Relaxed structures from a DFT study of the Lomer edge dislocation in ZnSe (F-43m)

They can include metastable forms and reference structures, such as a clean host or a free molecule. Learned potentials proposed many of the starting structures, and made any amorphous part.

A clean dipole's atoms and cell (140 Se and 140 Zn atoms), relaxed in r2SCAN:
280
Lattice="19.9164 -20.1484 -2.0057 19.9167 20.1484 2.0013 0 0 8.0139" pbc="T T T"
Zn 20.005 -17.995 -0.012
Se 18.122 -16.493 -0.009
Se 22.079 -16.545 -0.005
Zn 24.508 -12.274 0
Zn 20.528 -12.248 0
Zn 16.614 -12.139 0.005
Zn 12.648 -12.005 -0.003
Se 26.572 -10.871 -0.002
Se 18.609 -10.752 0.001
Se 22.532 -10.805 -0.001
Se 10.621 -10.692 0
Se 14.672 -10.697 -0.002
Zn 8.611 -6.693 -0.001
Zn 12.63 -6.693 -0.002
Zn 16.562 -6.595 -0.001
Zn 20.431 -6.496 -0.003
Zn 24.427 -6.47 -0.003
Zn 28.5 -6.345 -0.003
Zn 32.574 -6.345 -0.004
Se 10.621 -5.373 -0.001
Se 6.688 -5.245 -0.001
Se 14.553 -5.245 -0.001
Se 18.42 -5.056 -0.002
Se 22.371 -5.036 -0.002
Se 26.389 -4.972 -0.003
Se 34.686 -4.973 -0.004
Se 30.537 -4.805 -0.003
Zn 8.655 -1.538 -0.001
Zn 12.586 -1.538 -0.001
Zn 5.45 -0.812 0
Zn 15.791 -0.812 -0.001
Zn 1.516 -0.745 0
Zn 19.726 -0.745 -0.002
Zn 23.766 -0.706 -0.002
Zn 27.831 -0.711 -0.003
Zn 33.243 -0.711 -0.003
Zn 37.308 -0.706 -0.004
Se 19.656 -19.387 2.002
Zn 18.362 -15.098 2.002
Zn 22.323 -15.13 2.001
Se 20.389 -13.661 2.001
Se 24.401 -13.727 2.001
Se 16.532 -13.516 2.002
Zn 14.664 -9.353 2.002
Zn 18.614 -9.368 2.002
Zn 22.537 -9.367 2.002
Zn 26.561 -9.381 2
Zn 30.537 -9.382 2
Zn 10.621 -9.35 2.002
Se 8.597 -8.032 2.003
Se 12.644 -8.032 2.002
Se 16.635 -7.959 2.001
Se 20.552 -7.902 2.004
Se 24.533 -7.921 2.003
Se 28.547 -7.845 1.998
Zn 10.62 -4.038 1.989
Zn 6.795 -3.899 2.009
Zn 14.446 -3.899 2.009
Zn 18.2 -3.651 1.998
Zn 22.149 -3.605 1.993
Zn 26.236 -3.516 1.996
Zn 34.838 -3.516 1.995
Zn 30.537 -3.341 2.018
Se 5.076 -2.213 2.002
Se 16.165 -2.213 2.001
Se 20.078 -2.146 2.005
Se 24.074 -2.124 2.003
Se 37.001 -2.125 2.002
Se 28.214 -2.029 2.03
Se 32.86 -2.03 2.03
Zn 8.214 1.955 2.033
Zn 13.027 1.955 2.032
Zn 4.097 2.13 2.006
Zn 17.144 2.13 2.004
Zn 21.153 2.153 1.991
Zn 25.088 2.2 2.005
Zn 35.987 2.2 2.004
Se 10.621 3.099 2.007
Se 6.258 3.495 1.995
Se 14.983 3.495 1.994
Se 19.079 3.604 1.999
Se 23.036 3.656 1.994
Se 26.739 3.948 1.978
Se 34.335 3.947 1.978
Se 30.538 4.203 2.018
Zn 8.633 7.724 2.003
Zn 12.609 7.724 2.003
Zn 16.65 7.875 2.004
Zn 20.63 7.901 2.004
Zn 24.544 8.01 2.007
Zn 28.511 8.143 1.999
Se 10.621 9.263 2.003
Se 14.586 9.277 2.003
Se 18.626 9.344 2.003
Se 22.549 9.396 2.004
Se 26.486 9.451 2
Zn 24.596 13.554 2.001
Zn 16.731 13.678 2.002
Zn 20.727 13.652 2
Se 18.787 15.112 2.001
Se 22.738 15.092 2.001
Se 8.77 -2.528 2.108
Se 12.471 -2.528 2.108
Zn 28.738 2.627 2.116
Zn 32.336 2.626 2.118
Zn 20.005 -17.995 4.015
Se 18.122 -16.493 4.012
Se 22.079 -16.545 4.008
Zn 24.509 -12.273 4.002
Zn 20.527 -12.248 4.003
Zn 16.613 -12.139 3.999
Zn 12.647 -12.005 4.008
Se 26.573 -10.87 4.004
Se 18.607 -10.753 4.003
Se 22.532 -10.806 4.003
Se 10.621 -10.691 4.005
Se 14.671 -10.698 4.006
Zn 8.618 -6.691 4.007
Zn 12.623 -6.691 4.006
Zn 16.572 -6.6 4.005
Zn 20.437 -6.485 4.006
Zn 24.429 -6.462 4.005
Zn 28.492 -6.356 4.004
Zn 32.582 -6.356 4.004
Se 10.62 -5.367 4.006
Se 6.68 -5.259 4.006
Se 14.561 -5.259 4.006
Se 18.422 -5.05 4.005
Se 22.378 -5.022 4.005
Se 26.394 -4.966 4.004
Se 34.68 -4.966 4.004
Se 30.537 -4.833 4.004
Zn 9.473 -0.922 4.006
Zn 11.769 -0.922 4.006
Zn 5.521 -0.829 4.007
Zn 15.72 -0.829 4.005
Zn 1.609 -0.745 4.007
Zn 19.633 -0.745 4.005
Zn 23.554 -0.724 4.005
Zn 37.521 -0.724 4.003
Zn 27.542 -0.594 4.004
Zn 33.533 -0.594 4.003
Se 7.619 0.608 4.006
Se 13.623 0.608 4.006
Se 3.681 0.727 4.007
Se 17.56 0.727 4.005
Se 21.502 0.761 4.005
Se 25.379 0.806 4.004
Se 35.696 0.806 4.003
Se 28.972 1.239 4.003
Se 32.102 1.238 4.004
Zn 10.621 4.637 4.006
Zn 6.447 4.928 4.006
Zn 14.795 4.928 4.006
Zn 18.835 5.018 4.005
Zn 22.796 5.05 4.005
Zn 26.643 5.283 4.004
Zn 34.432 5.282 4.004
Zn 30.537 5.538 4.004
Se 8.612 6.217 4.006
Se 12.629 6.217 4.006
Se 16.757 6.421 4.005
Se 20.769 6.487 4.005
Se 24.626 6.633 4.004
Se 28.51 6.81 4.004
Se 32.565 6.81 4.004
Zn 14.597 10.767 4.005
Zn 18.621 10.781 4.006
Zn 22.544 10.781 4.005
Zn 26.494 10.795 4.005
Se 16.625 12.227 4.007
Se 20.606 12.246 4.007
Se 24.523 12.19 4.003
Se 12.611 12.303 4.004
Zn 19.009 16.543 3.997
Zn 22.957 16.497 4.001
Se 21.08 18.002 4.008
Se 8.771 -2.528 5.904
Se 12.471 -2.528 5.904
Zn 28.738 2.627 5.891
Zn 32.336 2.627 5.891
Se 19.531 -19.401 6.009
Zn 18.375 -15.086 6.009
Zn 22.333 -15.126 6.008
Se 20.4 -13.655 6.009
Se 24.403 -13.718 6.008
Se 16.552 -13.495 6.009
Zn 10.621 -9.352 6.01
Zn 14.666 -9.352 6.009
Zn 18.611 -9.374 6.009
Zn 22.537 -9.37 6.007
Zn 26.56 -9.382 6.008
Zn 30.537 -9.383 6.007
Se 8.597 -8.034 6.01
Se 12.644 -8.034 6.009
Se 16.637 -7.958 6.01
Se 20.551 -7.906 6.006
Se 24.532 -7.922 6.006
Se 28.546 -7.846 6.01
Zn 10.621 -4.038 6.022
Zn 6.796 -3.898 6.003
Zn 14.446 -3.898 6.003
Zn 18.2 -3.651 6.013
Zn 22.149 -3.604 6.017
Zn 26.237 -3.516 6.013
Zn 34.838 -3.516 6.012
Zn 30.538 -3.341 5.99
Se 5.077 -2.212 6.012
Se 16.165 -2.212 6.01
Se 20.078 -2.146 6.006
Se 24.074 -2.124 6.006
Se 37.001 -2.124 6.004
Se 28.214 -2.029 5.978
Se 32.86 -2.03 5.977
Zn 8.214 1.955 5.98
Zn 13.027 1.955 5.979
Zn 4.097 2.129 6.008
Zn 17.144 2.129 6.006
Zn 21.153 2.153 6.019
Zn 25.087 2.2 6.004
Zn 35.987 2.2 6.002
Se 10.621 3.099 6.005
Se 6.258 3.495 6.018
Se 14.983 3.495 6.017
Se 19.079 3.604 6.011
Se 23.036 3.656 6.015
Se 26.739 3.947 6.029
Se 34.335 3.947 6.029
Se 30.537 4.203 5.99
Zn 8.633 7.724 6.009
Zn 12.609 7.724 6.009
Zn 16.649 7.875 6.006
Zn 20.631 7.901 6.006
Zn 24.545 8.009 6.001
Zn 28.511 8.143 6.009
Se 10.621 9.263 6.009
Se 14.585 9.278 6.009
Se 18.626 9.342 6.007
Se 22.55 9.396 6.005
Se 26.487 9.451 6.008
Zn 24.586 13.549 6.008
Zn 16.729 13.686 6.009
Zn 20.721 13.663 6.01
Se 18.78 15.127 6.009
Se 22.736 15.098 6.008
Se 7.675 0.615 8.013
Se 13.566 0.615 8.013
Se 3.626 0.738 8.014
Se 17.615 0.738 8.012
Se 21.627 0.748 8.012
Se 25.686 0.816 8.011
Se 35.389 0.816 8.01
Se 29.303 1.327 8.011
Se 31.773 1.327 8.011
Zn 10.621 4.629 8.013
Zn 6.449 4.943 8.013
Zn 14.792 4.942 8.013
Zn 18.825 5.022 8.012
Zn 22.783 5.062 8.012
Zn 26.624 5.329 8.011
Zn 34.45 5.329 8.011
Zn 30.537 5.493 8.011
Se 8.617 6.219 8.013
Se 12.624 6.219 8.013
Se 16.755 6.43 8.012
Se 20.758 6.494 8.012
Se 24.605 6.654 8.011
Se 28.526 6.805 8.011
Se 32.549 6.805 8.01
Zn 14.598 10.766 8.013
Zn 18.622 10.779 8.011
Zn 22.547 10.775 8.011
Zn 26.492 10.796 8.011
Se 16.626 12.226 8.011
Se 20.607 12.242 8.009
Se 24.521 12.19 8.013
Se 12.612 12.302 8.015
Zn 19.009 16.544 8.021
Zn 22.958 16.497 8.016
Se 21.08 18.002 8.009

A clean dipole's atoms and cell (140 Se and 140 Zn atoms), relaxed in r2SCAN:
280
Lattice="20.7164 -19.9889 -1.9307 19.3686 19.9889 2.1395 0 0 8.0139" pbc="T T T"
Se 7.445 -6.423 -0.08
Zn 13.293 -8.066 0.03
Zn 9.287 -7.989 -0.018
Se 11.305 -6.685 -0.016
Zn 13.013 -2.673 0.015
Zn 5.893 -2.133 -0.007
Se 3.936 -0.693 0.004
Se 7.918 -0.708 0.002
Zn 20.92 -19.286 0.073
Se 18.974 -17.839 0.071
Zn 17.303 -13.604 0.065
Zn 21.326 -13.562 0.089
Zn 25.322 -13.528 0.108
Se 15.324 -12.194 0.058
Se 19.31 -12.194 0.087
Se 23.333 -12.097 0.108
Se 27.354 -12.084 0.135
Zn 17.298 -8.09 0.084
Zn 21.312 -7.953 0.116
Zn 25.338 -7.669 0.127
Se 15.29 -6.724 0.074
Se 19.244 -6.65 0.132
Se 23.2 -6.399 0.12
Se 27.331 -6.117 0.142
Zn 20.413 -2.258 0.115
Zn 24.366 -2.046 0.125
Se 18.323 -0.748 0.123
Se 22.114 -0.612 0.127
Zn 29.362 -7.664 0.154
Se 31.426 -6.238 0.171
Zn 16.84 -2.613 0.206
Zn 34.002 -2.14 0.183
Zn 29.661 -1.28 0.176
Se 36.055 -0.711 0.193
Se 32.108 -0.619 0.177
Se 14.87 -1.196 0.382
Zn 28.705 0.999 1.399
Se 9.556 -3.618 1.779
Zn 7.544 -5.018 1.914
Zn 11.329 -10.715 2.017
Se 13.355 -9.411 2.033
Zn 11.228 -5.348 1.988
Se 13.207 -4.009 2.03
Se 5.636 -3.546 1.994
Zn 4.182 0.722 2.01
Zn 8.207 0.733 2.023
Se 2.224 2.165 2.016
Se 6.219 2.156 2.024
Zn 19.168 -16.426 2.075
Zn 23.156 -16.407 2.091
Se 17.206 -14.996 2.069
Se 21.184 -14.977 2.091
Se 25.188 -14.959 2.107
Zn 15.331 -10.82 2.058
Zn 19.36 -10.803 2.091
Zn 23.404 -10.665 2.114
Zn 27.381 -10.618 2.141
Se 17.335 -9.453 2.087
Se 21.338 -9.353 2.116
Se 25.379 -9.141 2.13
Zn 15.192 -5.387 2.077
Zn 19.127 -5.287 2.142
Zn 23.026 -4.975 2.127
Zn 31.457 -4.728 2.131
Zn 27.171 -4.625 2.145
Se 20.88 -3.644 2.12
Se 24.905 -3.426 2.136
Se 29.415 -3.115 2.068
Zn 17.598 0.595 2.14
Zn 21.509 0.728 2.134
Zn 25.177 0.961 2.138
Se 10.323 1.945 2.095
Se 19.394 2.203 2.137
Se 23.201 2.426 2.129
Se 26.999 2.573 2.083
Zn 12.701 6.178 2.122
Zn 8.619 6.387 2.081
Zn 16.767 6.356 2.149
Zn 20.79 6.543 2.127
Zn 28.733 6.627 2.131
Se 14.679 7.738 2.129
Se 10.696 7.773 2.1
Se 18.726 7.871 2.136
Se 22.75 8.001 2.129
Se 26.729 7.984 2.128
Zn 16.795 12.115 2.128
Zn 12.721 12.206 2.113
Zn 20.823 12.162 2.127
Zn 24.8 12.18 2.102
Se 14.812 13.576 2.12
Se 18.829 13.562 2.129
Se 22.836 13.598 2.128
Zn 17.285 17.825 2.128
Zn 21.275 17.843 2.136
Se 19.319 19.281 2.138
Se 29.397 -9.147 2.162
Se 17.094 -3.933 2.199
Se 33.692 -3.526 2.187
Zn 36.335 0.694 2.197
Zn 32.437 0.769 2.151
Se 15.301 1.915 2.186
Se 34.43 2.181 2.197
Se 30.602 2.316 2.183
Zn 32.675 6.445 2.188
Zn 24.742 6.609 2.154
Se 30.755 7.927 2.154
Zn 13.913 -0.101 2.372
Se 11.742 -0.556 3.521
Zn 9.826 -2.177 3.737
Se 7.444 -6.424 3.927
Zn 13.292 -8.067 4.036
Zn 9.287 -7.99 3.993
Se 11.305 -6.686 3.992
Zn 13.018 -2.668 4.021
Zn 5.89 -2.133 4
Se 3.933 -0.694 4.011
Se 7.917 -0.708 4.01
Zn 6.452 3.577 4.034
Zn 20.919 -19.286 4.078
Se 18.973 -17.839 4.076
Zn 17.303 -13.603 4.075
Zn 21.325 -13.562 4.096
Zn 25.321 -13.529 4.115
Se 15.326 -12.192 4.059
Se 19.31 -12.193 4.094
Se 23.332 -12.097 4.115
Se 27.353 -12.087 4.142
Zn 17.297 -8.092 4.093
Zn 21.31 -7.958 4.122
Zn 25.341 -7.667 4.134
Se 15.29 -6.726 4.08
Se 19.243 -6.653 4.14
Se 23.198 -6.405 4.126
Se 27.335 -6.107 4.15
Zn 20.453 -2.25 4.122
Zn 24.459 -1.986 4.134
Se 18.349 -0.75 4.131
Se 22.165 -0.607 4.134
Se 25.976 -0.196 4.125
Zn 10.509 3.338 4.088
Zn 19.031 3.597 4.14
Zn 22.933 3.774 4.127
Zn 26.912 3.853 4.134
Se 12.724 4.677 4.127
Se 8.55 4.931 4.084
Se 20.908 5.156 4.131
Se 24.88 5.216 4.13
Se 28.805 5.303 4.15
Zn 14.676 9.212 4.134
Zn 10.674 9.262 4.103
Zn 18.732 9.292 4.138
Zn 26.683 9.336 4.13
Zn 22.738 9.396 4.123
Se 12.683 10.747 4.123
Se 16.702 10.68 4.131
Se 28.703 10.652 4.127
Se 20.725 10.758 4.133
Se 24.745 10.79 4.108
Zn 14.955 14.998 4.126
Zn 19 14.977 4.134
Zn 22.992 15.006 4.133
Se 17.029 16.412 4.13
Se 21.031 16.431 4.138
Zn 29.377 -7.644 4.161
Se 31.409 -6.175 4.179
Zn 16.855 -2.605 4.213
Zn 30.119 -2.18 4.174
Zn 33.967 -2.114 4.19
Se 36.035 -0.712 4.199
Se 32.02 -0.619 4.182
Zn 14.93 3.351 4.174
Zn 34.567 3.589 4.195
Zn 30.604 3.716 4.184
Se 16.883 4.904 4.156
Se 32.637 5.051 4.184
Se 14.877 -1.196 4.39
Se 9.557 -3.618 5.784
Zn 7.544 -5.017 5.92
Zn 11.332 -10.714 6.025
Se 13.356 -9.41 6.041
Zn 11.229 -5.346 5.994
Se 13.208 -4.008 6.035
Se 5.636 -3.545 6.001
Zn 4.182 0.723 6.016
Zn 8.21 0.737 6.03
Se 2.224 2.165 6.022
Se 6.219 2.156 6.031
Zn 19.169 -16.427 6.082
Zn 23.156 -16.407 6.097
Se 17.205 -15.001 6.076
Se 21.184 -14.978 6.098
Se 25.188 -14.959 6.115
Zn 15.327 -10.826 6.066
Zn 19.36 -10.802 6.099
Zn 23.404 -10.665 6.12
Zn 27.381 -10.618 6.144
Se 17.332 -9.456 6.095
Se 21.338 -9.353 6.125
Se 25.379 -9.141 6.136
Zn 15.191 -5.387 6.082
Zn 19.127 -5.287 6.146
Zn 23.026 -4.976 6.125
Se 20.881 -3.644 6.127
Se 24.906 -3.428 6.131
Zn 17.595 0.594 6.139
Zn 21.506 0.727 6.136
Zn 25.165 0.966 6.105
Se 10.326 1.947 6.1
Se 19.391 2.203 6.143
Se 23.193 2.429 6.127
Zn 12.701 6.176 6.128
Zn 8.62 6.385 6.088
Zn 20.791 6.542 6.136
Zn 24.742 6.609 6.106
Se 14.681 7.734 6.136
Se 10.696 7.77 6.107
Se 18.727 7.871 6.143
Se 22.75 8.001 6.119
Se 26.729 7.984 6.134
Zn 16.793 12.112 6.135
Zn 12.696 12.237 6.12
Zn 20.823 12.161 6.14
Zn 24.799 12.18 6.108
Se 14.81 13.574 6.127
Se 18.828 13.561 6.138
Se 22.835 13.598 6.136
Zn 17.271 17.823 6.135
Zn 21.269 17.843 6.143
Se 19.31 19.279 6.144
Se 29.398 -9.147 6.16
Zn 31.455 -4.726 6.227
Zn 27.174 -4.623 6.155
Se 17.094 -3.934 6.204
Se 33.691 -3.526 6.19
Zn 36.332 0.694 6.204
Zn 32.43 0.77 6.217
Se 15.298 1.915 6.191
Se 34.425 2.181 6.19
Se 30.585 2.305 6.177
Se 26.992 2.571 6.187
Zn 16.769 6.353 6.156
Zn 32.677 6.448 6.177
Zn 28.733 6.629 6.166
Se 30.755 7.928 6.161
Se 29.413 -3.112 6.278
Zn 13.91 -0.102 6.374
Zn 28.662 0.991 6.948
Se 11.745 -0.566 7.529
Zn 9.825 -2.181 7.745
Zn 6.452 3.577 8.04
Se 25.812 -0.213 8.125
Zn 10.51 3.336 8.091
Zn 19.025 3.596 8.148
Zn 22.928 3.762 8.137
Zn 26.782 3.966 8.14
Se 12.723 4.677 8.135
Se 8.551 4.93 8.093
Se 20.901 5.152 8.139
Se 24.795 5.3 8.137
Zn 14.678 9.212 8.135
Zn 10.675 9.262 8.109
Zn 18.733 9.293 8.145
Zn 26.676 9.333 8.138
Zn 22.749 9.377 8.13
Se 28.7 10.647 8.135
Se 12.683 10.747 8.117
Se 16.703 10.68 8.139
Se 20.735 10.748 8.14
Se 24.742 10.79 8.115
Zn 14.954 14.998 8.128
Zn 18.999 14.979 8.14
Zn 22.992 15.006 8.14
Se 17.028 16.413 8.138
Se 21.031 16.431 8.145
Zn 14.929 3.349 8.181
Zn 34.566 3.577 8.201
Zn 30.67 3.724 8.181
Se 16.879 4.904 8.164
Se 32.666 5.079 8.189
Se 28.804 5.273 8.156

A clean dipole's atoms and cell (140 Se and 140 Zn atoms), relaxed in r2SCAN:
280
Lattice="20.6071 -20.1008 -2.1111 19.4037 20.1008 1.9252 0 0 8.0139" pbc="T T T"
Zn 12.551 -2.774 -0.302
Se 31.035 -6.353 -0.175
Zn 9.378 -2.379 -0.2
Zn 37.544 -2.162 -0.181
Zn 33.491 -2.141 -0.212
Se 35.587 -0.717 -0.188
Zn 20.465 -19.401 -0.103
Se 18.526 -17.949 -0.1
Se 22.503 -17.942 -0.105
Zn 16.923 -13.67 -0.101
Zn 20.916 -13.66 -0.102
Zn 24.894 -13.623 -0.112
Se 18.932 -12.255 -0.099
Se 14.99 -12.204 -0.084
Se 22.915 -12.178 -0.099
Se 26.923 -12.169 -0.121
Zn 20.9 -7.962 -0.075
Zn 28.962 -7.759 -0.148
Zn 24.92 -7.744 -0.095
Se 18.849 -6.621 -0.072
Se 22.808 -6.419 -0.059
Se 26.926 -6.217 -0.095
Zn 16.303 -2.527 -0.062
Zn 19.996 -2.244 -0.064
Se 17.914 -0.761 -0.077
Se 7.621 -0.735 -0.067
Se 21.745 -0.626 -0.058
Zn 8.9 -8.068 -0.007
Zn 12.945 -8.116 -0.035
Zn 16.949 -8.125 -0.043
Se 10.925 -6.778 0.012
Se 14.941 -6.769 0.014
Se 7.027 -6.531 0.046
Zn 5.553 -2.163 -0.021
Zn 23.931 -2.088 -0.04
Se 14.272 -1.159 -0.011
Se 3.607 -0.707 -0.009
Se 25.352 -0.18 -0.035
Se 29.028 -3.311 1.669
Zn 31.005 -4.84 1.79
Se 33.226 -3.54 1.803
Zn 35.899 0.701 1.815
Zn 31.909 0.903 1.776
Se 34.01 2.198 1.814
Se 30.062 2.337 1.795
Zn 32.374 6.566 1.848
Zn 18.743 -16.529 1.902
Zn 22.728 -16.517 1.897
Se 16.812 -15.065 1.903
Se 20.768 -15.076 1.905
Se 24.768 -15.065 1.89
Zn 14.984 -10.864 1.934
Zn 19.001 -10.882 1.918
Zn 22.98 -10.74 1.906
Zn 26.96 -10.704 1.887
Se 17 -9.514 1.93
Se 20.944 -9.38 1.923
Se 24.959 -9.224 1.902
Se 28.982 -9.242 1.867
Zn 14.712 -5.291 1.941
Zn 18.676 -5.243 1.932
Zn 22.636 -4.96 1.94
Zn 26.95 -4.701 1.927
Se 12.717 -3.878 1.945
Se 16.642 -3.867 1.938
Se 20.474 -3.633 1.937
Zn 13.545 0.177 1.948
Zn 17.335 0.578 1.946
Se 15.111 1.998 1.948
Se 19.107 2.211 1.946
Zn 16.454 6.39 1.942
Zn 20.432 6.595 1.942
Zn 28.387 6.695 1.902
Se 14.377 7.778 1.943
Se 18.384 7.936 1.939
Se 26.367 8.044 1.912
Se 30.416 8.001 1.876
Se 22.378 8.058 1.939
Zn 12.43 12.233 1.94
Zn 16.467 12.198 1.937
Zn 20.477 12.246 1.938
Se 14.487 13.658 1.93
Se 18.494 13.657 1.934
Se 22.491 13.679 1.932
Zn 20.955 17.947 1.927
Se 18.999 19.386 1.929
Se 12.995 -9.48 1.951
Zn 10.855 -5.367 1.968
Zn 7.191 -5.043 1.997
Se 5.286 -3.562 1.995
Se 9.193 -3.598 1.999
Se 24.545 -3.425 1.962
Se 11.144 -0.022 1.962
Zn 7.791 0.611 1.984
Zn 3.84 0.705 2
Zn 21.196 0.727 1.95
Se 9.915 2.028 1.97
Se 5.898 2.142 1.991
Se 22.899 2.417 1.978
Se 26.853 2.614 2.001
Zn 12.396 6.239 1.956
Zn 8.301 6.436 1.978
Zn 24.379 6.678 1.958
Se 10.386 7.804 1.963
Zn 24.415 12.206 1.951
Zn 25.031 1.204 2.059
Zn 30.296 3.82 3.648
Zn 29.764 -2.333 3.695
Se 31.028 -6.321 3.823
Zn 37.551 -2.169 3.822
Zn 33.507 -2.099 3.795
Se 35.602 -0.713 3.82
Se 31.555 -0.608 3.784
Zn 34.191 3.641 3.795
Se 32.32 5.17 3.825
Zn 20.487 -19.401 3.903
Se 18.553 -17.947 3.905
Se 22.525 -17.942 3.9
Zn 16.913 -13.675 3.917
Zn 20.914 -13.66 3.914
Zn 24.894 -13.627 3.895
Se 18.926 -12.259 3.929
Se 14.966 -12.229 3.933
Se 22.916 -12.179 3.91
Se 26.933 -12.185 3.885
Zn 12.941 -8.114 3.938
Zn 16.948 -8.119 3.899
Zn 20.896 -7.963 3.924
Zn 24.907 -7.754 3.904
Zn 28.979 -7.753 3.876
Se 10.921 -6.778 3.922
Se 14.938 -6.767 3.868
Se 18.848 -6.619 3.934
Se 7.024 -6.532 3.946
Se 22.803 -6.42 3.928
Se 26.917 -6.236 3.894
Zn 16.332 -2.526 3.941
Zn 20.05 -2.238 3.942
Se 14.296 -1.162 3.897
Zn 18.707 3.606 3.948
Zn 22.584 3.847 3.927
Zn 26.491 3.983 3.888
Se 20.548 5.199 3.944
Se 28.453 5.377 3.913
Zn 14.378 9.255 3.947
Zn 30.365 9.326 3.887
Zn 18.397 9.359 3.945
Zn 22.359 9.424 3.947
Zn 26.317 9.368 3.925
Se 28.343 10.67 3.905
Se 12.387 10.766 3.949
Se 16.376 10.753 3.94
Se 20.377 10.832 3.941
Se 24.361 10.804 3.932
Zn 14.609 15.106 3.929
Zn 18.668 15.082 3.935
Zn 22.665 15.096 3.93
Se 16.697 16.516 3.931
Se 20.712 16.532 3.931
Zn 8.897 -8.069 3.966
Zn 5.556 -2.164 4.01
Zn 24.028 -2.043 3.975
Se 17.949 -0.764 3.961
Se 3.609 -0.709 4.008
Se 7.623 -0.738 4.034
Se 21.814 -0.621 3.954
Zn 14.652 3.384 3.969
Zn 6.134 3.576 3.999
Se 12.439 4.726 3.954
Se 16.58 4.947 3.954
Se 8.238 4.95 3.962
Se 24.475 5.329 3.965
Zn 10.371 9.294 3.968
Se 25.59 -0.236 4.148
Zn 10.241 3.446 4.104
Zn 12.57 -2.772 4.192
Zn 9.418 -2.346 4.197
Se 33.263 -3.548 5.799
Se 29.077 -3.341 5.802
Zn 35.938 0.694 5.827
Zn 32.071 0.844 5.79
Se 34.083 2.231 5.802
Se 30.441 2.625 5.821
Zn 32.342 6.526 5.842
Zn 18.749 -16.533 5.912
Zn 22.734 -16.522 5.904
Se 16.813 -15.079 5.916
Se 20.774 -15.084 5.913
Se 24.77 -15.066 5.901
Zn 14.972 -10.841 5.925
Zn 18.967 -10.84 5.922
Zn 22.973 -10.735 5.914
Zn 26.952 -10.706 5.885
Se 16.966 -9.452 5.932
Se 20.937 -9.371 5.929
Se 28.981 -9.254 5.869
Se 24.954 -9.218 5.911
Zn 14.984 -5.584 5.948
Zn 18.705 -5.236 5.939
Zn 22.615 -5.011 5.944
Zn 31.129 -4.887 5.853
Zn 26.746 -4.798 5.897
Se 16.667 -3.875 5.948
Se 20.501 -3.632 5.947
Zn 13.502 -0.116 5.945
Zn 17.219 0.604 5.946
Se 19.03 2.201 5.949
Zn 28.398 6.69 5.926
Se 26.376 8.038 5.935
Se 30.417 8.001 5.899
Zn 16.465 12.199 5.939
Zn 20.475 12.246 5.941
Zn 24.411 12.207 5.91
Zn 12.416 12.252 5.943
Se 14.485 13.659 5.93
Se 18.492 13.659 5.938
Se 22.488 13.68 5.93
Zn 20.958 17.946 5.935
Se 19.002 19.384 5.936
Se 12.992 -9.433 5.957
Zn 10.868 -5.533 5.975
Zn 7.003 -5.253 6.003
Se 12.944 -4.352 5.953
Se 9.037 -3.97 5.994
Se 5.253 -3.592 6.003
Se 24.53 -3.47 5.966
Se 11.177 -1.325 5.952
Zn 3.877 0.719 6.005
Zn 21.137 0.718 5.951
Zn 7.991 0.794 5.986
Zn 24.724 1.198 5.996
Se 14.928 1.915 5.952
Se 10.137 1.967 5.98
Se 5.938 2.147 5.998
Se 22.741 2.511 5.964
Se 26.612 2.722 6.017
Zn 12.409 6.23 5.963
Zn 8.308 6.402 5.985
Zn 16.47 6.404 5.951
Zn 20.453 6.578 5.962
Zn 24.386 6.677 5.966
Se 10.387 7.79 5.969
Se 14.384 7.777 5.952
Se 18.405 7.934 5.951
Se 22.385 8.056 5.959
Zn 26.999 -0.498 6.215
Zn 28.566 1.329 6.193
Zn 29.395 -1.105 6.849
Se 31.615 -0.55 7.749
Zn 34.192 3.617 7.836
Zn 14.653 3.381 7.94
Zn 10.241 3.451 7.851
Se 16.581 4.944 7.946
Se 32.359 5.191 7.866
Se 28.455 5.357 7.919
Zn 26.328 9.398 7.928
Zn 30.37 9.355 7.896
Se 28.353 10.712 7.911
Se 12.387 10.769 7.947
Se 16.378 10.758 7.945
Se 20.386 10.837 7.948
Se 24.383 10.851 7.937
Zn 14.634 15.088 7.935
Zn 18.661 15.078 7.943
Zn 22.632 15.085 7.937
Se 16.699 16.518 7.94
Se 20.694 16.532 7.939
Zn 6.136 3.576 7.994
Zn 18.708 3.601 7.954
Zn 22.598 3.827 8.015
Zn 30.36 3.846 7.996
Se 12.441 4.727 7.973
Se 8.238 4.951 8.009
Se 20.556 5.183 7.969
Se 24.47 5.328 7.971
Zn 10.375 9.29 7.969
Zn 14.38 9.258 7.952
Zn 18.401 9.366 7.95
Zn 22.387 9.451 7.954
Zn 26.479 3.986 8.125
